Relaxed surfaces of NiAu2Ga4Ge2 (P-3m1)

Miller indices refer to the conventional cell with roughly a = 4.2 Å, c = 10.4 Å. A slab's termination, or an adsorbate's site, needn't be the most stable one. Unless it was free, the lattice is the bulk crystal's, which may come from another functional.

A (01-11) slab (6 Au, 12 Ga, 6 Ge and 3 Ni atoms), relaxed in r2SCAN:
27
Lattice="4.1595 0 0 -2.0797 11.2576 0 0 0 22.8175" pbc="T T F"
Ga 2.08 6.276 7.071
Ga -0.002 2.251 7.232
Ge -0.001 10.303 7.29
Au 2.072 3.75 7.87
Au -0.001 7.632 7.864
Ni -0.003 0.054 8.216
Ga -0.01 5.074 8.704
Ga 2.078 8.972 8.764
Ge 2.075 1.177 8.933
Ga 0.004 7.41 10.503
Ge 0.002 0.012 10.607
Ga 2.081 3.468 10.563
Au -0.002 4.889 11.349
Ni 2.08 1.153 11.409
Au 2.081 8.674 11.468
Ge -0.002 2.293 12.211
Ga 2.076 6.152 12.314
Ga -0.002 10.095 12.254
Ge 2.084 1.128 13.884
Ga 0.002 4.591 14.054
Ga 2.09 8.489 14.114
Ni 0.003 2.251 14.601
Au 0.008 9.813 14.947
Au 2.08 5.931 14.953
Ge 2.081 3.259 15.528
Ga 0.002 0.055 15.586
Ga 0 7.287 15.747

A (01-11) slab with CO2H added as an adsorbate (12 Au, 1 C, 24 Ga, 12 Ge, 1 H, 6 Ni and 2 O atoms), relaxed in r2SCAN with the first 30 atoms held:
58
Lattice="8.319 0 0 -2.0797 11.2576 0 0 0 22.8175" pbc="T T F"
Ga 2.08 6.276 5.821
Ga 6.239 6.276 5.821
Ga -0.002 2.251 5.982
Ga 4.157 2.251 5.982
Ge -0.001 10.303 6.04
Ge 4.158 10.303 6.04
Au 2.072 3.75 6.62
Au 6.231 3.75 6.62
Au -0.001 7.632 6.614
Au 4.159 7.632 6.614
Ni -0.003 0.054 6.966
Ni 4.156 0.054 6.966
Ga -0.01 5.074 7.454
Ga 4.15 5.074 7.454
Ga 2.078 8.972 7.514
Ga 6.238 8.972 7.514
Ge 2.075 1.177 7.683
Ge 6.235 1.177 7.683
Ga 2.081 3.468 9.313
Ga 6.241 3.468 9.313
Ga 0.004 7.41 9.253
Ga 4.164 7.41 9.253
Ge 0.002 0.012 9.357
Ge 4.161 0.012 9.357
Au -0.002 4.889 10.099
Au 4.158 4.889 10.099
Ni 2.08 1.153 10.159
Ni 6.239 1.153 10.159
Au 2.081 8.674 10.218
Au 6.241 8.674 10.218
Ge 4.157 2.294 10.922
Ga 0.007 10.099 10.961
Ga 4.148 10.098 10.962
Ge 0.003 2.306 11.05
Ga 2.074 6.149 11.079
Ga 6.241 6.133 11.054
Ge 2.052 1.154 12.65
Ge 6.258 1.155 12.652
Ga 4.162 4.671 12.706
Ga 0.008 4.623 12.774
Ga 2.09 8.478 12.842
Ga 6.232 8.452 12.859
Ni 4.154 2.282 13.305
Ni 0 2.335 13.609
Au 0.022 9.789 13.621
Au 4.146 9.785 13.634
Au 6.255 5.949 13.729
Au 2.086 5.962 13.74
Ge 2.238 3.368 14.238
Ge 6.084 3.363 14.236
Ga 6.242 11.134 14.189
Ga 4.168 0.037 14.266
Ga 0.013 7.314 14.477
Ga 4.169 7.291 14.525
C 0.008 2.016 15.504
O 0.016 0.824 15.922
H -0.002 3.799 16.108
O 0.004 2.91 16.491

A (01-11) slab with CO2H added as an adsorbate (12 Au, 1 C, 24 Ga, 12 Ge, 1 H, 6 Ni and 2 O atoms), relaxed in r2SCAN with the first 30 atoms held:
58
Lattice="8.319 0 0 -2.0797 11.2576 0 0 0 22.8175" pbc="T T F"
Ga 2.08 6.276 5.821
Ga 6.239 6.276 5.821
Ga -0.002 2.251 5.982
Ga 4.157 2.251 5.982
Ge -0.001 10.303 6.04
Ge 4.158 10.303 6.04
Au 2.072 3.75 6.62
Au 6.231 3.75 6.62
Au -0.001 7.632 6.614
Au 4.159 7.632 6.614
Ni -0.003 0.054 6.966
Ni 4.156 0.054 6.966
Ga -0.01 5.074 7.454
Ga 4.15 5.074 7.454
Ga 2.078 8.972 7.514
Ga 6.238 8.972 7.514
Ge 2.075 1.177 7.683
Ge 6.235 1.177 7.683
Ga 2.081 3.468 9.313
Ga 6.241 3.468 9.313
Ga 0.004 7.41 9.253
Ga 4.164 7.41 9.253
Ge 0.002 0.012 9.357
Ge 4.161 0.012 9.357
Au -0.002 4.889 10.099
Au 4.158 4.889 10.099
Ni 2.08 1.153 10.159
Ni 6.239 1.153 10.159
Au 2.081 8.674 10.218
Au 6.241 8.674 10.218
Ga -0.003 10.102 10.937
Ge -0.003 2.284 10.959
Ge 4.159 2.301 10.964
Ga 2.081 6.155 11.018
Ga 6.229 6.159 10.994
Ga 4.156 10.106 10.99
Ge 6.229 1.134 12.621
Ge 2.065 1.16 12.626
Ga -0.009 4.592 12.824
Ga 4.134 4.592 12.816
Ga 2.054 8.476 12.887
Ga 6.244 8.474 12.886
Ni -0.019 2.256 13.348
Ni 4.153 2.258 13.35
Au 2.057 5.944 13.642
Au 6.229 5.931 13.606
Au -0.011 9.877 13.593
Au 4.153 9.791 13.698
Ga 4.175 0.051 14.294
Ga 8.29 0.051 14.308
Ge 2.073 3.268 14.279
Ge 6.224 3.272 14.26
Ga -0.02 7.328 14.421
Ga 4.165 7.259 14.501
C -0.241 7.622 16.421
O -1.303 7.732 16.98
O 0.936 7.708 17.086
H 0.724 7.862 18.023

A (01-11) slab with CO2H added as an adsorbate (12 Au, 1 C, 24 Ga, 12 Ge, 1 H, 6 Ni and 2 O atoms), relaxed in r2SCAN with the first 30 atoms held:
58
Lattice="8.319 0 0 -2.0797 11.2576 0 0 0 22.8175" pbc="T T F"
Ga 2.08 6.276 5.821
Ga 6.239 6.276 5.821
Ga -0.002 2.251 5.982
Ga 4.157 2.251 5.982
Ge -0.001 10.303 6.04
Ge 4.158 10.303 6.04
Au 2.072 3.75 6.62
Au 6.231 3.75 6.62
Au -0.001 7.632 6.614
Au 4.159 7.632 6.614
Ni -0.003 0.054 6.966
Ni 4.156 0.054 6.966
Ga -0.01 5.074 7.454
Ga 4.15 5.074 7.454
Ga 2.078 8.972 7.514
Ga 6.238 8.972 7.514
Ge 2.075 1.177 7.683
Ge 6.235 1.177 7.683
Ga 2.081 3.468 9.313
Ga 6.241 3.468 9.313
Ga 0.004 7.41 9.253
Ga 4.164 7.41 9.253
Ge 0.002 0.012 9.357
Ge 4.161 0.012 9.357
Au -0.002 4.889 10.099
Au 4.158 4.889 10.099
Ni 2.08 1.153 10.159
Ni 6.239 1.153 10.159
Au 2.081 8.674 10.218
Au 6.241 8.674 10.218
Ga 6.233 6.17 10.873
Ge 0.001 2.286 10.96
Ge 4.156 2.284 10.958
Ga -0.005 10.108 10.954
Ga 4.157 10.112 10.957
Ga 2.075 6.14 11.089
Ge 2.067 1.118 12.623
Ge 6.231 1.143 12.617
Ga 0.106 4.592 12.817
Ga 4.027 4.575 12.818
Ga 6.224 8.465 12.826
Ga 2.078 8.535 12.936
Ni 4.127 2.234 13.344
Ni 0.011 2.255 13.35
Au 6.221 5.797 13.419
Au -0.04 9.823 13.659
Au 4.184 9.852 13.662
Au 2.073 6.045 13.8
Ge 6.229 3.243 14.239
Ga 4.15 0.041 14.322
Ge 2.072 3.25 14.302
Ga 0.002 0.083 14.354
Ga -0.172 7.27 14.401
Ga 4.315 7.283 14.407
O -0.94 7.42 16.245
O 5.099 7.446 16.243
C 6.239 7.427 16.778
H 6.238 7.422 17.877
